Relaxed structures: P4/nmm SrHCl(001) on Pnma LaAsTe(100)

5 cells of SrHCl(001) on 2 of LaAsTe(100), with [100] along [010]; the film is strained by +2.4% and +1.5% in the plane and −2.0% along its normal. The learned potential PET-MAD placed the film on the substrate, for up to three pairs of terminations. DFT then relaxed up to 6 Å on each side of the interface, with the rest of the substrate held and the rest of the film rigid, and the same atoms of each slab alone.

The interface (24 As, 30 Cl, 30 H, 24 La, 30 Sr and 24 Te atoms), relaxed in r2SCAN+rVV10:
162
Lattice="4.1834 0 0 0 20.7203 0 0 0 57.6" pbc="T T F"
La 1.04 6.822 6.705
La 1.04 17.182 6.705
Te 3.129 8.959 7.504
Te 3.129 19.319 7.504
As 3.128 4.862 7.803
As 3.128 15.223 7.803
Te 1.052 1.614 9.209
As 1.041 5.607 9.23
Te 1.052 11.975 9.209
As 1.041 15.967 9.23
La 1.034 8.918 10.203
La 1.034 19.278 10.203
La 3.142 3.507 10.616
La 3.142 13.867 10.616
Te 3.133 6.813 11.598
Te 3.133 17.174 11.598
As 3.122 0.432 11.703
As 3.122 10.793 11.703
Te 1.046 3.619 13.102
As 1.046 9.961 13.071
Te 1.046 13.979 13.102
As 1.046 20.321 13.071
La 1.046 6.795 14.137
La 1.046 17.155 14.137
La 3.138 1.615 14.558
La 3.138 11.975 14.558
As 3.138 4.78 15.624
Te 3.138 8.799 15.593
As 3.138 15.141 15.624
Te 3.138 19.159 15.593
As 1.046 5.58 17.02
As 1.046 15.94 17.02
Te 1.046 1.561 17.051
Te 1.046 11.921 17.051
La 1.046 8.745 18.086
La 1.046 19.106 18.086
La 3.138 3.565 18.507
La 3.138 13.925 18.507
Te 3.138 6.741 19.542
Te 3.138 17.102 19.542
As 3.138 0.4 19.573
As 3.138 10.76 19.573
Te 1.046 3.619 21
As 1.046 9.961 20.969
Te 1.046 13.979 21
As 1.046 20.321 20.969
La 1.046 6.795 22.035
La 1.046 17.155 22.035
La 3.138 1.615 22.456
La 3.138 11.975 22.456
As 3.138 4.78 23.522
Te 3.138 8.799 23.491
As 3.138 15.141 23.522
Te 3.138 19.159 23.491
As 1.045 5.592 24.931
As 1.046 15.976 24.94
Te 1.045 1.583 25.05
Te 1.045 11.971 25.077
La 1.045 8.597 25.944
La 1.045 19.02 25.968
La 3.136 3.728 26.411
La 3.137 14.15 26.442
As 3.135 10.8 27.116
As 3.136 0.449 27.288
Te 3.137 6.763 27.399
Te 3.137 17.151 27.401
As 1.044 10.058 28.672
As 1.043 20.385 28.773
Te 1.043 3.827 29.054
Te 1.043 14.249 29.285
La 3.135 11.98 29.77
La 3.134 1.685 29.933
Cl 3.125 7.867 32.409
Cl 3.126 16.27 32.403
Cl 3.127 20.527 32.393
Cl 3.127 3.505 32.509
Cl 3.125 11.92 32.626
Sr 1.034 5.781 33.304
Sr 1.034 14.209 33.295
Sr 1.034 18.243 33.345
Sr 1.033 9.824 33.515
Sr 1.034 1.656 33.732
H 3.125 5.761 34.745
H 3.125 14.121 34.731
H 1.033 7.787 34.822
H 1.033 12.027 34.779
H 1.033 16.198 34.778
H 3.125 18.282 34.763
H 1.034 20.245 34.845
H 1.034 3.784 34.859
H 3.125 9.891 34.852
H 3.126 1.633 34.975
Sr 3.125 12.035 36.143
Sr 3.125 16.16 36.125
Sr 3.125 3.771 36.215
Sr 3.125 7.831 36.177
Sr 3.125 20.249 36.24
Cl 1.033 1.648 37.194
Cl 1.033 5.792 37.194
Cl 1.033 9.936 37.194
Cl 1.033 14.08 37.194
Cl 1.033 18.224 37.194
Cl 3.125 3.72 39.232
Cl 3.125 7.864 39.232
Cl 3.125 12.008 39.232
Cl 3.125 16.152 39.232
Cl 3.125 20.296 39.232
Sr 1.033 1.648 40.239
Sr 1.033 5.792 40.239
Sr 1.033 9.936 40.239
Sr 1.033 14.08 40.239
Sr 1.033 18.224 40.239
H 3.125 1.648 41.615
H 1.033 3.72 41.615
H 3.125 5.792 41.615
H 1.033 7.864 41.615
H 3.125 9.936 41.615
H 1.033 12.008 41.615
H 3.125 14.08 41.615
H 1.033 16.152 41.615
H 3.125 18.224 41.615
H 1.033 20.297 41.615
Sr 3.125 3.72 42.991
Sr 3.125 7.864 42.991
Sr 3.125 12.008 42.991
Sr 3.125 16.152 42.991
Sr 3.125 20.296 42.991
Cl 1.033 1.648 43.998
Cl 1.033 5.792 43.998
Cl 1.033 9.936 43.998
Cl 1.033 14.08 43.998
Cl 1.033 18.224 43.998
Cl 3.125 3.72 46.036
Cl 3.125 7.864 46.036
Cl 3.125 12.008 46.036
Cl 3.125 16.152 46.036
Cl 3.125 20.296 46.036
Sr 1.03 1.651 47.056
Sr 1.03 5.795 47.056
Sr 1.03 9.939 47.056
Sr 1.03 14.083 47.056
Sr 1.03 18.227 47.056
H 3.125 1.65 48.413
H 1.03 3.723 48.413
H 3.125 5.794 48.413
H 1.03 7.867 48.413
H 3.125 9.938 48.413
H 1.03 12.011 48.413
H 3.125 14.082 48.413
H 1.03 16.155 48.413
H 3.125 18.226 48.413
H 1.03 20.299 48.413
Sr 3.127 3.723 49.782
Sr 3.127 7.867 49.782
Sr 3.127 12.011 49.782
Sr 3.127 16.155 49.782
Sr 3.127 20.299 49.782
Cl 1.034 1.654 50.857
Cl 1.034 5.798 50.857
Cl 1.034 9.942 50.857
Cl 1.034 14.086 50.857
Cl 1.034 18.23 50.857

The strained slab of P4/nmm SrHCl(001) alone (30 Cl, 30 H and 30 Sr atoms), relaxed in r2SCAN+rVV10:
90
Lattice="4.1834 0 0 0 20.7203 0 0 0 32" pbc="T T F"
Cl 3.121 3.728 6.761
Cl 3.121 7.873 6.757
Cl 3.12 12.014 6.756
Cl 3.12 16.156 6.761
Cl 3.122 20.301 6.759
Sr 1.031 1.654 7.839
Sr 1.031 5.799 7.835
Sr 1.031 9.942 7.835
Sr 1.031 14.085 7.836
Sr 1.031 18.229 7.836
H 3.119 1.652 9.205
H 1.03 3.724 9.203
H 3.119 5.795 9.203
H 1.029 7.866 9.205
H 3.118 9.942 9.204
H 1.029 12.009 9.203
H 3.118 14.084 9.204
H 1.029 16.154 9.206
H 3.118 18.229 9.203
H 1.03 20.297 9.203
Sr 3.122 3.725 10.561
Sr 3.121 7.868 10.56
Sr 3.121 12.012 10.562
Sr 3.121 16.155 10.56
Sr 3.122 20.299 10.562
Cl 1.027 1.648 11.581
Cl 1.027 5.792 11.581
Cl 1.027 9.936 11.581
Cl 1.027 14.08 11.581
Cl 1.027 18.224 11.581
Cl 3.118 3.72 13.618
Cl 3.118 7.864 13.618
Cl 3.118 12.008 13.618
Cl 3.118 16.152 13.618
Cl 3.118 20.296 13.618
Sr 1.027 1.648 14.625
Sr 1.027 5.792 14.625
Sr 1.027 9.936 14.625
Sr 1.027 14.08 14.625
Sr 1.027 18.224 14.625
H 3.119 1.648 16.001
H 1.027 3.72 16.001
H 3.119 5.792 16.001
H 1.027 7.864 16.001
H 3.119 9.936 16.001
H 1.027 12.008 16.001
H 3.119 14.08 16.001
H 1.027 16.152 16.001
H 3.119 18.224 16.001
H 1.027 20.296 16.001
Sr 3.118 3.72 17.378
Sr 3.118 7.864 17.378
Sr 3.118 12.008 17.378
Sr 3.118 16.152 17.378
Sr 3.118 20.296 17.378
Cl 1.027 1.648 18.384
Cl 1.027 5.792 18.384
Cl 1.027 9.936 18.384
Cl 1.027 14.08 18.384
Cl 1.027 18.224 18.384
Cl 3.118 3.72 20.422
Cl 3.118 7.864 20.422
Cl 3.118 12.008 20.422
Cl 3.118 16.152 20.422
Cl 3.118 20.296 20.422
Sr 1.024 1.65 21.442
Sr 1.024 5.795 21.442
Sr 1.024 9.939 21.442
Sr 1.024 14.083 21.442
Sr 1.024 18.227 21.442
H 3.118 1.65 22.799
H 1.024 3.723 22.799
H 3.118 5.794 22.799
H 1.024 7.867 22.799
H 3.118 9.938 22.799
H 1.024 12.011 22.799
H 3.118 14.082 22.799
H 1.024 16.155 22.799
H 3.118 18.226 22.799
H 1.024 20.299 22.799
Sr 3.121 3.723 24.168
Sr 3.121 7.867 24.168
Sr 3.121 12.011 24.168
Sr 3.121 16.155 24.168
Sr 3.121 20.299 24.168
Cl 1.028 1.653 25.244
Cl 1.028 5.798 25.244
Cl 1.028 9.942 25.244
Cl 1.028 14.086 25.244
Cl 1.028 18.23 25.244
